Relaxed structures: Si0.71875Ge0.28125/Si0.6875Ge0.3125 on Si(001)

Each layer is strained to the substrate's lattice, and an alloy is one quasirandom cell.

A superlattice of the two layers (27 Ge and 69 Si atoms), relaxed in r2SCAN:
96
Lattice="7.682 0 0 0 7.682 0 0 0 33.1935" pbc="T T T"
Si 0.018 0.001 0.7
Ge 3.826 0.028 0.723
Si 0.006 3.839 0.691
Si 3.837 3.817 0.703
Si 5.766 3.816 2.044
Si 1.892 0.005 2.115
Si 5.792 0.024 2.068
Si 1.918 3.834 2.058
Si 1.912 1.94 3.447
Si 5.772 1.926 3.441
Si 1.915 5.74 3.434
Ge 5.767 5.756 3.439
Si 3.839 1.945 4.794
Si 0.004 1.95 4.811
Si 0.03 5.731 4.822
Si 3.812 5.735 4.805
Ge 0.041 0.001 6.192
Si 3.854 3.842 6.179
Si 7.67 3.839 6.193
Ge 3.801 7.679 6.179
Si 5.76 3.847 7.543
Ge 1.923 3.842 7.593
Si 1.927 7.68 7.642
Ge 5.757 7.675 7.592
Si 1.943 1.908 8.986
Ge 5.739 1.96 8.983
Ge 5.764 5.719 9.009
Si 1.919 5.772 9.011
Ge 0.03 1.924 10.396
Si 3.813 1.95 10.376
Si 3.817 5.731 10.383
Si 0.024 5.755 10.401
Ge 3.838 0.002 11.754
Si 3.822 3.838 11.764
Si 0.016 3.861 11.78
Si 0.002 7.66 11.776
Si 5.781 0.02 13.14
Si 1.919 3.845 13.148
Si 5.761 3.82 13.104
Si 1.9 7.676 13.151
Si 1.914 1.919 14.496
Si 5.767 1.931 14.503
Ge 5.763 5.75 14.509
Si 1.917 5.761 14.511
Si 0.008 1.926 15.869
Si 3.831 1.938 15.851
Si 3.813 5.743 15.878
Si 0.026 5.756 15.897
Si 0.007 0.008 17.235
Si 0.032 3.833 17.241
Si 3.805 3.837 17.23
Ge 3.834 0.003 17.258
Si 5.797 0.006 18.61
Ge 5.756 3.834 18.598
Si 1.921 3.853 18.632
Si 1.884 7.67 18.637
Ge 1.916 1.916 20.037
Ge 5.765 1.891 20.048
Si 1.891 5.765 19.999
Ge 5.792 5.789 20.02
Si 0.002 1.935 21.447
Si 3.838 1.882 21.441
Si 0.028 5.747 21.42
Ge 3.81 5.804 21.412
Si 0.004 3.846 22.784
Ge 3.839 3.822 22.801
Ge 0.006 7.678 22.834
Si 3.835 0.021 22.854
Si 1.941 0.004 24.231
Si 5.74 0.001 24.228
Ge 1.887 3.839 24.227
Ge 5.796 3.844 24.222
Si 1.914 1.895 25.606
Si 5.767 1.899 25.611
Si 1.918 5.789 25.602
Si 5.763 5.786 25.606
Si 3.838 5.746 26.949
Si 0.007 1.902 26.97
Si 3.833 1.938 26.955
Si 0.002 5.782 26.965
Si 0.027 3.842 28.294
Si 3.812 3.846 28.318
Si 0.004 0.001 28.353
Ge 3.838 7.678 28.352
Si 5.789 0.005 29.72
Ge 5.772 3.837 29.677
Si 1.907 3.864 29.694
Si 1.893 7.661 29.737
Ge 1.912 1.932 31.104
Ge 5.771 1.904 31.14
Si 1.887 5.752 31.093
Ge 5.798 5.779 31.117
Si 0.013 1.922 32.539
Si 3.83 1.942 32.51
Ge 3.811 5.741 32.496
Si 0.031 5.76 32.527
